Relaxed point defects in RbGaSe2 (C2/c)

Each is one defect in a periodic cell, named by the atoms that it adds and removes. Nearby atoms may have rearranged, and its site needn't be the most stable one. Unless it was free, the lattice is the bulk crystal's, which may come from another functional.

One Se vacancy (Ga16Rb16Se31, charge +2), relaxed in r2SCAN+rVV10:
63
Lattice="0 -10.9304 0 -10.9307 0 0.0029 2.7353 0 -15.8135" pbc="T T T"
Se -6.141 -6.176 -14.59
Se -3.417 -3.375 -14.633
Se -0.494 -0.896 -14.625
Se 2.397 -9.229 -14.541
Rb -3.571 -8.744 -14.251
Rb 2.118 -3.532 -14.255
Rb -0.835 -5.925 -14.193
Rb -5.947 -0.808 -14.223
Ga 0.424 -9.97 -13.569
Ga -4.795 -4.725 -13.163
Ga -7.478 -7.537 -13.11
Ga -2.074 -2.05 -13.116
Se -0.838 -8.865 -11.997
Se -3.416 -6.19 -11.866
Se 2.042 -6.108 -11.868
Se -6.299 -3.345 -11.886
Se -3.415 -0.512 -11.859
Se -0.526 -3.367 -11.841
Se -5.986 -8.885 -11.743
Ga 0.641 -7.532 -10.61
Ga -2.034 -4.737 -10.556
Ga -4.751 -2.048 -10.6
Ga -7.243 -9.973 -10.154
Rb -6.002 -5.936 -9.554
Rb -3.262 -8.749 -9.489
Rb -8.942 -3.523 -9.48
Rb -0.863 -0.806 -9.519
Se -9.202 -9.2 -9.18
Se -0.71 -6.199 -9.122
Se -3.411 -3.381 -9.09
Se -6.322 -0.893 -9.088
Se -4.868 -7.572 -6.758
Se -2.061 -10.254 -6.732
Se -7.527 -4.796 -6.713
Se 0.702 -2.027 -6.746
Rb 0.745 -7.482 -6.227
Rb -2.036 -4.765 -6.169
Rb -4.779 -2.052 -6.197
Rb -7.526 -10.245 -6.11
Ga -3.446 -8.878 -5.281
Ga -6.156 -6.172 -5.25
Ga -8.891 -3.396 -5.258
Ga -0.671 -0.686 -5.267
Se -4.773 -10.352 -3.951
Se 0.674 -10.137 -3.958
Se -1.954 -7.514 -4.013
Se -2.143 -2.043 -3.962
Se -7.607 -7.496 -3.89
Se -10.238 -4.867 -3.944
Se -4.792 -4.707 -3.95
Se -7.423 -2.058 -3.934
Ga -3.411 -6.177 -2.669
Ga -6.109 -8.87 -2.635
Ga -0.67 -3.392 -2.65
Ga -8.905 -0.688 -2.648
Rb -2.034 -10.243 -1.778
Rb -10.306 -7.488 -1.673
Rb -7.526 -4.766 -1.715
Rb -4.785 -2.044 -1.702
Se -7.51 -10.245 -1.197
Se -2.046 -4.793 -1.208
Se -10.277 -2.015 -1.155
Se -4.684 -7.579 -1.148

One Se vacancy (Ga16Rb16Se31, charge -2), relaxed in r2SCAN+rVV10:
63
Lattice="0 -10.9304 0 -10.9307 0 0.0029 2.7353 0 -15.8135" pbc="T T T"
Se 1.97 -8.683 -14.807
Se -0.894 -0.602 -14.76
Se -3.494 -3.413 -14.663
Se -6.245 -5.993 -14.594
Rb -3.379 -8.906 -14.052
Rb 2.001 -3.312 -14.106
Rb -6.238 -0.654 -14.065
Rb -0.591 -6.298 -14.039
Ga -2.092 -2.003 -13.28
Ga -7.584 -7.548 -13.222
Ga 1.11 -10.609 -13.145
Ga -4.831 -4.701 -13.13
Se -6.239 -9.009 -11.923
Se -0.606 -9.009 -11.862
Se -0.584 -3.35 -11.937
Se -3.435 -0.605 -11.878
Se -3.44 -6.179 -11.846
Se 2.025 -6.041 -11.847
Se -6.249 -3.329 -11.739
Ga -7.907 -10.716 -10.635
Ga -2.012 -4.731 -10.562
Ga 0.725 -7.595 -10.51
Ga -4.735 -1.986 -10.412
Rb -3.431 -8.889 -9.695
Rb -6.293 -6.374 -9.686
Rb -0.597 -0.638 -9.684
Rb -8.847 -3.345 -9.598
Se -0.655 -6.094 -9.104
Se -8.839 -8.814 -8.969
Se -3.289 -3.368 -9.043
Se -5.893 -0.534 -8.94
Se -4.726 -7.475 -6.758
Se -2.034 -10.231 -6.728
Se -7.493 -4.766 -6.732
Se 0.673 -2.056 -6.748
Rb 0.635 -7.513 -6.29
Rb -4.742 -2.075 -6.254
Rb -7.498 -10.25 -6.248
Rb -2.042 -4.803 -6.211
Ga -3.413 -8.86 -5.27
Ga -6.114 -6.154 -5.286
Ga -8.882 -3.4 -5.276
Ga -0.668 -0.681 -5.272
Se -4.769 -10.329 -3.952
Se -7.598 -7.51 -3.99
Se -10.237 -4.873 -3.959
Se -7.413 -2.052 -3.957
Se 0.683 -10.149 -3.947
Se -1.949 -7.529 -3.916
Se -4.784 -4.684 -3.946
Se -2.137 -2.03 -3.946
Ga -6.136 -8.858 -2.643
Ga -3.433 -6.162 -2.626
Ga -0.667 -3.398 -2.643
Ga -8.89 -0.696 -2.641
Rb -7.518 -4.799 -1.679
Rb -2.071 -10.244 -1.63
Rb -10.169 -7.481 -1.64
Rb -4.811 -2.076 -1.646
Se -7.517 -10.24 -1.196
Se -2.055 -4.764 -1.191
Se -10.219 -2.072 -1.158
Se -4.825 -7.479 -1.149

One Se vacancy (Ga16Rb16Se31, charge +1, atomic moments summing to 0.6 μB), loosely relaxed in r2SCAN+rVV10:
63
Lattice="0 -10.9304 0 -10.9307 0 0.0029 2.7353 0 -15.8135" pbc="T T T"
Se -0.501 -0.922 -14.661
Se 2.494 -9.278 -14.558
Se -6.131 -6.195 -14.569
Se -3.434 -3.392 -14.623
Rb -3.519 -8.771 -14.196
Rb 2.061 -3.463 -14.217
Rb -5.966 -0.793 -14.19
Rb -0.828 -5.972 -14.147
Ga 0.12 -9.558 -14.035
Ga -4.811 -4.727 -13.168
Ga -2.042 -2.027 -13.178
Ga -7.495 -7.602 -13.139
Se -0.778 -8.989 -11.861
Se 2.053 -6.126 -11.891
Se -6.302 -3.347 -11.869
Se -3.413 -0.547 -11.852
Se -3.421 -6.161 -11.845
Se -0.549 -3.364 -11.836
Se -5.962 -8.877 -11.71
Ga 0.647 -7.558 -10.627
Ga -4.766 -2.038 -10.579
Ga -2.021 -4.736 -10.528
Ga -7.229 -9.937 -10.117
Rb -6.032 -5.96 -9.575
Rb -0.782 -0.758 -9.579
Rb -3.212 -8.71 -9.511
Rb -8.958 -3.558 -9.503
Se -9.131 -9.114 -9.083
Se -0.647 -6.161 -9.101
Se -3.415 -3.374 -9.078
Se -6.352 -0.895 -9.065
Se -4.868 -7.585 -6.76
Se 0.69 -2.044 -6.75
Se -2.063 -10.279 -6.73
Se -7.531 -4.799 -6.708
Rb 0.734 -7.484 -6.214
Rb -2.03 -4.766 -6.181
Rb -4.773 -2.046 -6.203
Rb -7.528 -10.256 -6.107
Ga -3.443 -8.892 -5.284
Ga -6.156 -6.181 -5.255
Ga -8.9 -3.4 -5.256
Ga -0.673 -0.703 -5.261
Se 0.67 -10.148 -3.953
Se -1.954 -7.527 -4.013
Se -4.788 -4.711 -3.963
Se -2.149 -2.051 -3.951
Se -4.771 -10.36 -3.948
Se -7.614 -7.505 -3.9
Se -10.238 -4.879 -3.939
Se -7.422 -2.067 -3.939
Ga -3.414 -6.183 -2.672
Ga -6.113 -8.874 -2.639
Ga -0.665 -3.397 -2.644
Ga -8.904 -0.701 -2.643
Rb -2.03 -10.255 -1.739
Rb -7.524 -4.786 -1.695
Rb -4.796 -2.056 -1.67
Rb -10.299 -7.508 -1.621
Se -7.503 -10.257 -1.204
Se -4.714 -7.558 -1.164
Se -2.036 -4.81 -1.213
Se -10.258 -2.041 -1.149

One Se vacancy (Ga16Rb16Se31, charge -1, atomic moments summing to 0.7 μB), relaxed in r2SCAN+rVV10:
63
Lattice="0 -10.9304 0 -10.9307 0 0.0029 2.7353 0 -15.8135" pbc="T T T"
Se 2.048 -8.842 -14.671
Se -3.429 -3.376 -14.655
Se -6.193 -6.049 -14.625
Se -0.596 -0.725 -14.584
Rb -3.365 -8.899 -14.103
Rb -0.601 -6.258 -14.073
Rb 2.011 -3.373 -14.143
Rb -6.174 -0.655 -14.102
Ga -7.524 -7.524 -13.2
Ga -4.794 -4.709 -13.176
Ga -2.036 -2.026 -13.196
Ga 1.058 -10.436 -12.928
Se -0.697 -8.952 -11.854
Se -6.125 -8.94 -11.895
Se -3.431 -6.186 -11.859
Se 2.034 -6.046 -11.858
Se -0.561 -3.386 -11.86
Se -3.43 -0.591 -11.867
Se -6.271 -3.364 -11.839
Ga -7.879 -10.468 -10.847
Ga 0.683 -7.547 -10.524
Ga -2.045 -4.735 -10.537
Ga -4.802 -2.014 -10.498
Rb -6.255 -6.286 -9.66
Rb -3.457 -8.888 -9.636
Rb -8.834 -3.357 -9.578
Rb -0.663 -0.657 -9.64
Se -8.879 -8.896 -9.079
Se -0.68 -6.106 -9.083
Se -3.386 -3.369 -9.062
Se -6.216 -0.668 -9.119
Se -4.752 -7.487 -6.751
Se -2.048 -10.241 -6.73
Se -7.502 -4.774 -6.73
Se 0.68 -2.048 -6.747
Rb -7.514 -10.249 -6.251
Rb 0.659 -7.53 -6.295
Rb -4.808 -2.028 -6.298
Rb -2.062 -4.782 -6.203
Ga -3.419 -8.862 -5.268
Ga -6.125 -6.152 -5.272
Ga -8.883 -3.399 -5.27
Ga -0.676 -0.692 -5.268
Se -4.77 -10.335 -3.953
Se -7.607 -7.511 -3.976
Se -10.236 -4.874 -3.956
Se 0.676 -10.154 -3.946
Se -1.948 -7.528 -3.931
Se -4.784 -4.675 -3.947
Se -7.408 -2.054 -3.949
Se -2.149 -2.038 -3.949
Ga -6.134 -8.859 -2.649
Ga -3.431 -6.161 -2.639
Ga -0.667 -3.399 -2.645
Ga -8.887 -0.699 -2.64
Rb -7.501 -4.782 -1.688
Rb -2.056 -10.245 -1.631
Rb -10.209 -7.514 -1.624
Rb -4.75 -2.036 -1.606
Se -7.503 -10.246 -1.192
Se -4.807 -7.491 -1.156
Se -2.044 -4.784 -1.193
Se -10.235 -2.056 -1.156

One Rb vacancy (Ga16Rb15Se32, charge -1), relaxed in r2SCAN+rVV10:
63
Lattice="0 -10.9304 0 -10.9307 0 0.0029 2.7353 0 -15.8135" pbc="T T T"
Se 2.055 -8.88 -14.658
Se -3.404 -3.423 -14.658
Se -6.278 -6.016 -14.607
Se -0.539 -0.82 -14.607
Rb -0.815 -6.294 -14.113
Rb 2.052 -3.424 -14.144
Rb -5.983 -0.528 -14.12
Ga 0.721 -10.254 -13.167
Ga -7.537 -7.511 -13.164
Ga -4.784 -4.754 -13.17
Ga -2.037 -2.079 -13.168
Se -0.785 -8.924 -11.868
Se -6.027 -8.84 -11.869
Se -3.454 -6.264 -11.874
Se -3.364 -0.569 -11.87
Se 2.001 -6.07 -11.847
Se -0.601 -3.479 -11.848
Se -6.217 -3.353 -11.849
Se -8.813 -0.767 -11.85
Ga -7.481 -10.198 -10.552
Ga -2.099 -4.815 -10.55
Ga 0.67 -7.57 -10.545
Ga -4.714 -2.024 -10.547
Rb -3.41 -8.885 -9.625
Rb -6.157 -6.13 -9.645
Rb -8.872 -3.415 -9.589
Rb -0.659 -0.701 -9.646
Se -8.867 -8.885 -9.05
Se -0.72 -6.194 -9.081
Se -3.406 -3.421 -9.05
Se -6.096 -0.639 -9.081
Se -4.769 -7.502 -6.768
Se -2.05 -10.26 -6.745
Se -7.522 -4.781 -6.74
Se 0.669 -2.066 -6.749
Rb 0.676 -7.509 -6.259
Rb -4.779 -2.044 -6.26
Rb -7.515 -10.261 -6.198
Rb -2.038 -4.784 -6.187
Ga -3.414 -8.863 -5.287
Ga -6.131 -6.15 -5.286
Ga -8.893 -3.411 -5.267
Ga -0.684 -0.701 -5.27
Se -4.771 -10.339 -3.985
Se 0.671 -10.159 -3.965
Se -7.611 -7.506 -3.991
Se -1.95 -7.518 -3.957
Se -4.786 -4.678 -3.966
Se -7.418 -2.067 -3.957
Se -10.234 -4.877 -3.934
Se -2.15 -2.042 -3.94
Ga -6.132 -8.86 -2.668
Ga -3.452 -6.177 -2.64
Ga -0.667 -3.396 -2.624
Ga -8.879 -0.687 -2.641
Rb -2.081 -10.227 -1.676
Rb -7.485 -4.824 -1.674
Rb -10.201 -7.537 -1.623
Rb -4.809 -1.997 -1.621
Se -7.501 -10.229 -1.223
Se -4.8 -7.528 -1.175
Se -2.059 -4.792 -1.194
Se -10.237 -2.035 -1.149

One Ga vacancy (Ga15Rb16Se32, charge -3), loosely relaxed in r2SCAN+rVV10:
63
Lattice="0 -10.9304 0 -10.9307 0 0.0029 2.7353 0 -15.8135" pbc="T T T"
Se 1.922 -8.752 -14.725
Se -6.281 -5.955 -14.684
Se -3.32 -3.515 -14.667
Se -0.878 -0.549 -14.685
Rb -3.38 -8.91 -14.096
Rb 2.078 -3.458 -14.098
Rb -0.656 -6.169 -14.031
Rb -6.194 -0.625 -13.972
Ga 0.721 -10.262 -13.171
Ga -7.508 -7.543 -13.163
Ga -4.763 -4.802 -13.174
Ga -2.036 -2.068 -13.176
Se -6.025 -8.88 -12.053
Se 2.056 -0.812 -12.058
Se -0.772 -8.842 -11.863
Se 2.007 -6.053 -11.854
Se -3.418 -6.269 -11.842
Se -6.16 -3.427 -11.836
Se -0.56 -3.407 -11.846
Se -3.405 -0.668 -11.834
Ga -2.045 -4.779 -10.563
Ga 0.764 -7.6 -10.445
Ga -4.776 -2.056 -10.382
Rb -3.648 -9.06 -9.668
Rb -6.338 -6.428 -9.704
Rb -8.696 -3.174 -9.664
Rb -0.403 -0.493 -9.706
Se -0.693 -6.132 -9.103
Se -8.905 -8.859 -8.957
Se -3.347 -3.475 -9.028
Se -6.096 -0.738 -9
Se -2.053 -10.249 -6.732
Se -4.737 -7.474 -6.731
Se -7.521 -4.785 -6.733
Se 0.633 -2.101 -6.733
Rb -7.496 -10.256 -6.329
Rb 0.648 -7.476 -6.321
Rb -4.748 -2.073 -6.314
Rb -2.028 -4.806 -6.222
Ga -3.412 -8.87 -5.271
Ga -6.144 -6.152 -5.279
Ga -8.889 -3.414 -5.273
Ga -0.687 -0.695 -5.277
Se -4.78 -10.33 -3.951
Se 0.68 -10.151 -3.976
Se -7.609 -7.518 -3.968
Se -7.426 -2.04 -3.964
Se -1.952 -7.533 -3.912
Se -10.23 -4.875 -3.918
Se -4.789 -4.684 -3.95
Se -2.15 -2.044 -3.938
Ga -6.145 -8.866 -2.635
Ga -3.436 -6.157 -2.631
Ga -0.667 -3.393 -2.628
Ga -8.901 -0.685 -2.646
Rb -7.506 -4.77 -1.669
Rb -2.045 -10.271 -1.645
Rb -10.206 -7.531 -1.598
Rb -4.804 -2.044 -1.624
Se -7.531 -10.242 -1.186
Se -4.807 -7.493 -1.155
Se -2.067 -4.763 -1.186
Se -10.246 -2.031 -1.152

One Ga vacancy (Ga15Rb16Se32, charge -2, atomic moments summing to 0.6 μB), relaxed in r2SCAN+rVV10:
63
Lattice="0 -10.9304 0 -10.9307 0 0.0029 2.7353 0 -15.8135" pbc="T T T"
Se 1.752 -8.583 -14.816
Se -6.157 -6.115 -14.629
Se -3.326 -3.504 -14.626
Se -0.714 -0.671 -14.632
Rb -5.903 -0.917 -14.154
Rb -3.513 -8.868 -14.07
Rb 2.036 -3.327 -14.073
Rb -0.71 -6.114 -14.036
Ga 0.72 -10.137 -13.236
Ga -7.63 -7.542 -13.233
Ga -4.752 -4.817 -13.129
Ga -2.013 -2.074 -13.132
Se -6.385 -9.173 -12.098
Se -8.585 -0.454 -12.096
Se -0.797 -8.839 -11.869
Se 2.004 -6.032 -11.862
Se -3.43 -6.289 -11.789
Se -6.18 -3.447 -11.825
Se -0.542 -3.397 -11.796
Se -3.381 -0.649 -11.823
Ga 0.749 -7.586 -10.453
Ga -2.041 -4.784 -10.488
Ga -4.778 -2.051 -10.397
Rb -6.378 -6.48 -9.687
Rb -0.352 -0.452 -9.689
Rb -3.715 -9.094 -9.63
Rb -8.665 -3.114 -9.627
Se -0.68 -6.138 -9.079
Se -8.921 -8.842 -8.962
Se -3.362 -3.453 -9.024
Se -6.105 -0.726 -9.029
Se -2.048 -10.241 -6.734
Se -4.722 -7.459 -6.74
Se -7.506 -4.777 -6.734
Se 0.639 -2.101 -6.743
Rb -7.501 -10.259 -6.31
Rb 0.644 -7.488 -6.287
Rb -4.772 -2.065 -6.298
Rb -2.037 -4.812 -6.211
Ga -3.412 -8.863 -5.27
Ga -6.129 -6.145 -5.278
Ga -8.888 -3.416 -5.274
Ga -0.684 -0.7 -5.284
Se -4.782 -10.333 -3.964
Se 0.683 -10.158 -3.979
Se -7.601 -7.519 -3.983
Se -7.421 -2.057 -3.952
Se -2.154 -2.049 -3.955
Se -1.954 -7.535 -3.9
Se -10.23 -4.878 -3.923
Se -4.788 -4.687 -3.924
Ga -8.901 -0.698 -2.656
Ga -6.133 -8.858 -2.648
Ga -3.436 -6.167 -2.607
Ga -0.675 -3.398 -2.64
Rb -2.05 -10.293 -1.694
Rb -7.504 -4.8 -1.674
Rb -10.185 -7.529 -1.644
Rb -4.782 -2.04 -1.629
Se -7.523 -10.242 -1.205
Se -2.057 -4.759 -1.175
Se -10.261 -2.031 -1.157
Se -4.812 -7.511 -1.132

One interstitial Se atom (Ga16Rb16Se33, charge -2), relaxed in r2SCAN+rVV10:
65
Lattice="0 -10.9304 0 -10.9307 0 0.0029 2.7353 0 -15.8135" pbc="T T T"
Se -5.796 -8.566 -15.569
Se 1.65 -8.72 -14.656
Se -3.524 -3.267 -14.614
Se -6.697 -5.334 -14.504
Se -0.675 -0.683 -14.53
Rb -3.048 -9.078 -14.102
Rb -6.106 -0.642 -14.123
Rb -0.664 -6.154 -14.017
Rb 1.829 -3.155 -14.049
Ga -7.143 -7.719 -13.82
Ga 0.632 -10.132 -13.054
Ga -4.944 -4.553 -13.115
Ga -2.118 -2.023 -13.117
Se -6.046 -8.82 -11.898
Se -8.858 -6.091 -11.895
Se -3.549 -6.148 -11.935
Se -0.675 -3.43 -11.832
Se -8.869 -0.656 -11.771
Se -3.4 -0.536 -11.761
Se -0.815 -8.852 -11.633
Se -6.289 -3.22 -11.636
Ga -7.498 -10.067 -10.51
Ga 0.754 -7.4 -10.521
Ga -2.169 -4.771 -10.53
Ga -4.771 -1.93 -10.391
Rb -6.236 -6.181 -9.716
Rb -3.467 -8.816 -9.581
Rb -9.029 -3.58 -9.599
Rb -0.653 -0.698 -9.606
Se -8.859 -8.794 -8.972
Se -0.802 -6.133 -9.05
Se -3.389 -3.352 -8.987
Se -6.068 -0.448 -8.983
Se -1.878 -10.208 -6.766
Se -4.796 -7.543 -6.795
Se 0.772 -2.044 -6.768
Se -7.554 -4.963 -6.749
Rb 0.696 -7.542 -6.226
Rb -2.079 -4.817 -6.186
Rb -4.858 -2.133 -6.246
Rb -7.531 -10.319 -6.132
Ga -3.395 -8.915 -5.375
Ga -8.87 -3.506 -5.319
Ga -0.563 -0.686 -5.266
Ga -6.175 -6.305 -5.248
Se -4.658 -10.414 -4.063
Se -1.947 -7.555 -4.042
Se 0.677 -4.916 -3.986
Se -4.834 -4.794 -3.959
Se -7.399 -2.274 -3.955
Se -2.087 -2.067 -4.036
Se -10.155 -10.202 -3.853
Se -7.593 -7.67 -3.881
Ga -3.419 -6.242 -2.684
Ga -0.641 -3.414 -2.665
Ga -6.046 -9.046 -2.64
Ga -8.777 -0.833 -2.624
Rb -1.979 -10.347 -1.693
Rb -4.591 -2.298 -1.652
Rb 0.282 -7.219 -1.628
Se -6.919 -10.884 -1.361
Rb -7.404 -5.274 -1.422
Se -4.658 -7.66 -1.186
Se -2.114 -4.757 -1.232
Se -10.244 -2.088 -1.157

One interstitial Se atom (Ga16Rb16Se33, charge -1, atomic moments summing to 0.7 μB), relaxed in r2SCAN+rVV10:
65
Lattice="0 -10.9304 0 -10.9307 0 0.0029 2.7353 0 -15.8135" pbc="T T T"
Se -5.637 -8.059 -15.393
Se 1.901 -8.961 -14.654
Se -3.481 -3.285 -14.634
Se -6.605 -5.399 -14.542
Se -0.621 -0.746 -14.543
Rb -2.965 -9.18 -14.11
Rb -0.627 -6.223 -14.086
Rb 1.882 -3.198 -14.095
Rb -6.176 -0.531 -14.127
Ga -7.292 -7.653 -13.499
Ga 0.684 -10.233 -13.056
Ga -4.848 -4.585 -13.134
Ga -2.069 -2.075 -13.124
Se -8.79 -6.174 -11.987
Se -3.486 -6.207 -11.975
Se -0.62 -3.488 -11.852
Se -5.996 -8.888 -11.844
Se -3.366 -0.593 -11.767
Se -0.748 -8.888 -11.688
Se -6.256 -3.253 -11.727
Se -8.856 -0.737 -11.719
Ga -2.117 -4.828 -10.56
Ga -7.465 -10.153 -10.477
Ga 0.808 -7.476 -10.54
Ga -4.75 -1.995 -10.419
Rb -6.163 -6.156 -9.698
Rb -3.407 -8.838 -9.566
Rb -8.961 -3.577 -9.604
Rb -0.674 -0.74 -9.588
Se -0.691 -6.154 -9.1
Se -8.802 -8.801 -8.984
Se -3.397 -3.453 -9.026
Se -6.05 -0.543 -8.98
Se -1.991 -10.256 -6.752
Se -4.857 -7.577 -6.782
Se 0.732 -2.052 -6.756
Se -7.572 -4.894 -6.746
Rb 0.669 -7.543 -6.239
Rb -2.048 -4.812 -6.203
Rb -4.834 -2.124 -6.247
Rb -7.546 -10.313 -6.144
Ga -3.463 -8.928 -5.34
Ga -6.2 -6.255 -5.264
Ga -8.887 -3.466 -5.286
Ga -0.628 -0.698 -5.269
Se -4.753 -10.403 -3.996
Se -2.003 -7.552 -4.045
Se 0.671 -4.896 -3.959
Se -4.839 -4.758 -3.985
Se -2.134 -2.07 -4.011
Se -10.226 -10.178 -3.893
Se -7.643 -7.603 -3.903
Se -7.418 -2.194 -3.928
Ga -3.453 -6.21 -2.688
Ga -0.676 -3.406 -2.651
Ga -6.117 -8.959 -2.639
Ga -8.863 -0.786 -2.639
Rb -2.05 -10.328 -1.722
Rb 0.276 -7.291 -1.667
Rb -4.727 -2.164 -1.661
Rb -7.448 -5.077 -1.548
Se -7.217 -10.612 -1.249
Se -4.723 -7.596 -1.184
Se -2.139 -4.751 -1.225
Se -10.283 -2.06 -1.151

One interstitial Rb atom (Ga16Rb17Se32, charge +1), relaxed in r2SCAN+rVV10:
65
Lattice="0 -10.9304 0 -10.9307 0 0.0029 2.7353 0 -15.8135" pbc="T T T"
Se 2.119 -8.99 -14.571
Se -3.672 -3.129 -14.571
Se -6.342 -6.039 -14.548
Se -0.629 -0.759 -14.547
Rb -3.235 -9.264 -14.059
Rb 2.017 -3.392 -14.092
Rb -0.301 -6.421 -14.031
Rb -6.22 -0.663 -14.008
Ga 0.739 -10.315 -13.077
Ga -7.509 -7.603 -13.064
Ga -4.878 -4.689 -13.103
Ga -2.063 -2.069 -13.076
Se -3.388 -6.281 -12.104
Se -0.607 -3.537 -11.888
Se -5.987 -8.929 -11.792
Se -0.737 -8.947 -11.779
Se -8.83 -6.125 -11.719
Se -6.317 -3.406 -11.731
Se -8.851 -0.844 -11.743
Se -3.386 -0.65 -11.669
Ga -2.086 -4.899 -10.602
Ga -7.475 -10.285 -10.47
Ga 0.724 -7.602 -10.44
Ga -4.782 -2.126 -10.419
Rb -6.078 -6.188 -9.553
Rb -0.649 -0.751 -9.564
Rb -3.39 -8.834 -9.488
Rb -8.939 -3.539 -9.459
Se -0.751 -6.241 -9.069
Se -3.45 -3.619 -9.063
Se -8.841 -8.949 -8.986
Se -6.115 -0.703 -8.978
Se -2.046 -10.291 -6.749
Se 0.674 -2.092 -6.731
Se -4.826 -7.487 -6.587
Se -7.473 -4.866 -6.558
Rb 0.834 -7.453 -6.22
Rb -2.132 -4.871 -6.154
Rb -4.863 -2.266 -6.221
Rb -7.443 -10.176 -6.131
Ga -3.4 -8.936 -5.267
Ga -0.681 -0.719 -5.278
Ga -8.917 -3.417 -5.241
Ga -6.132 -6.189 -5.011
Se -4.747 -10.476 -4.032
Se -10.229 -10.136 -4.015
Se -1.858 -7.589 -4.03
Se -2.199 -2.098 -4.014
Se 0.611 -4.879 -3.95
Se -7.454 -2.027 -3.94
Se -7.502 -7.49 -3.531
Se -4.831 -4.821 -3.528
Ga -5.968 -9.063 -2.558
Ga -3.272 -6.375 -2.561
Ga -0.764 -3.404 -2.64
Ga -8.929 -0.645 -2.64
Rb -1.871 -10.457 -1.761
Rb -10.317 -7.571 -1.591
Rb -8.182 -4.193 -1.604
Rb -4.766 -1.983 -1.593
Se -10.438 -1.898 -1.162
Se -7.47 -10.346 -1.123
Se -4.153 -8.192 -1.126
Se -1.994 -4.871 -1.12
Rb -6.094 -6.049 -0.185

One interstitial Ga atom (Ga17Rb16Se32, charge +3), relaxed in r2SCAN+rVV10:
65
Lattice="0 -10.9304 0 -10.9307 0 0.0029 2.7353 0 -15.8135" pbc="T T T"
Ga -6.299 -8.852 -14.93
Se 2.16 -8.797 -14.701
Se -6.104 -6.337 -14.712
Se -3.175 -3.664 -14.668
Se -0.503 -0.862 -14.64
Rb -5.758 -1.363 -14.273
Rb -2.826 -9.197 -14.225
Rb 1.97 -3.467 -14.207
Rb -0.638 -6.109 -14.092
Ga 0.859 -10.438 -13.175
Ga -1.93 -2.197 -13.155
Ga -4.513 -4.952 -13.139
Ga -7.599 -7.335 -13.004
Se -5.935 -9.02 -12.368
Se -8.612 -0.937 -12.019
Se -0.526 -8.993 -11.902
Se -3.274 -6.478 -11.853
Se -6.128 -3.657 -11.948
Se -3.353 -0.705 -11.944
Se 2.018 -5.919 -11.776
Se -0.496 -3.495 -11.759
Ga -7.347 -10.364 -10.719
Ga -4.682 -2.212 -10.635
Ga 0.823 -7.599 -10.507
Ga -1.991 -4.909 -10.53
Rb -0.758 -0.751 -9.565
Rb -3.446 -8.973 -9.534
Rb -6.031 -6.037 -9.485
Rb -8.775 -3.287 -9.465
Se -8.458 -8.823 -9.248
Se -5.983 -0.712 -9.23
Se -0.664 -6.337 -9.085
Se -3.387 -3.538 -9.1
Se -2.23 -10.228 -6.656
Se -5.031 -7.624 -6.69
Se 0.753 -1.808 -6.696
Se -7.564 -4.62 -6.647
Rb 0.678 -7.497 -6.264
Rb -2.07 -4.766 -6.201
Rb -4.864 -1.972 -6.235
Rb -7.568 -10.213 -6.116
Ga -6.25 -6.106 -5.255
Ga -3.625 -8.875 -5.191
Ga -8.908 -3.205 -5.189
Ga -0.746 -0.583 -5.247
Se -2.127 -7.48 -3.979
Se 0.631 -4.714 -3.988
Se -4.865 -4.621 -4.014
Se -2.231 -1.972 -4.008
Se 0.543 -10.001 -3.876
Se -7.762 -7.389 -3.871
Se -4.956 -10.27 -3.696
Se -7.498 -1.88 -3.713
Ga -3.528 -6.063 -2.67
Ga -0.79 -3.318 -2.675
Ga -6.197 -8.582 -2.577
Ga -9.187 -0.638 -2.584
Rb -10.575 -7.181 -1.843
Rb -2.14 -10.201 -1.722
Rb -7.573 -4.69 -1.739
Rb -4.655 -2.187 -1.652
Se -2.121 -4.729 -1.216
Se -4.928 -7.258 -1.074
Se -10.508 -1.924 -1.088
Se -7.843 -9.969 -0.908

One interstitial Ga atom (Ga17Rb16Se32, charge +1), relaxed in r2SCAN+rVV10:
65
Lattice="0 -10.9304 0 -10.9307 0 0.0029 2.7353 0 -15.8135" pbc="T T T"
Ga -6.288 -8.884 -14.851
Se 1.871 -8.604 -14.586
Se -6.334 -6.041 -14.579
Se -3.3 -3.535 -14.635
Se -0.587 -0.765 -14.601
Rb -2.998 -9.142 -14.23
Rb 1.963 -3.395 -14.189
Rb -5.835 -1.172 -14.224
Rb -0.721 -6.073 -14.106
Ga 0.73 -10.255 -13.141
Ga -4.711 -4.83 -13.14
Ga -2.009 -2.115 -13.126
Ga -7.722 -7.285 -12.965
Se -6.107 -8.783 -11.96
Se -8.725 -0.779 -11.985
Se -3.387 -6.346 -11.887
Se -3.416 -0.632 -11.871
Se -0.727 -8.92 -11.802
Se -6.218 -3.495 -11.848
Se -0.577 -3.443 -11.759
Se 1.895 -5.894 -11.656
Ga -7.491 -10.224 -10.592
Ga -2.084 -4.843 -10.526
Ga -4.766 -2.099 -10.541
Ga 0.656 -7.545 -10.425
Rb -3.453 -8.93 -9.551
Rb -6.131 -6.141 -9.571
Rb -0.67 -0.702 -9.603
Rb -8.752 -3.233 -9.491
Se -8.816 -8.903 -9.067
Se -3.453 -3.48 -9.071
Se -6.096 -0.628 -9.129
Se -0.823 -6.263 -9.017
Se -4.841 -7.544 -6.758
Se -2 -10.214 -6.748
Se -7.547 -4.819 -6.74
Se 0.71 -1.984 -6.744
Rb 0.701 -7.518 -6.251
Rb -4.776 -2.032 -6.264
Rb -7.504 -10.247 -6.159
Rb -2.053 -4.756 -6.182
Ga -3.429 -8.869 -5.318
Ga -6.166 -6.175 -5.267
Ga -8.882 -3.39 -5.303
Ga -0.648 -0.642 -5.259
Se -4.728 -10.348 -3.973
Se -1.984 -7.503 -3.997
Se 0.682 -4.841 -3.994
Se -4.814 -4.677 -3.984
Se -7.405 -2.086 -3.965
Se -2.138 -2.004 -3.976
Se -10.236 -10.116 -3.903
Se -7.627 -7.515 -3.913
Ga -6.086 -8.869 -2.686
Ga -3.453 -6.147 -2.684
Ga -0.678 -3.379 -2.677
Ga -8.876 -0.72 -2.675
Rb -10.436 -7.31 -1.778
Rb -2.038 -10.235 -1.709
Rb -7.512 -4.793 -1.719
Rb -4.733 -2.084 -1.682
Se -7.318 -10.419 -1.263
Se -4.791 -7.485 -1.173
Se -2.075 -4.758 -1.23
Se -10.266 -2.028 -1.175
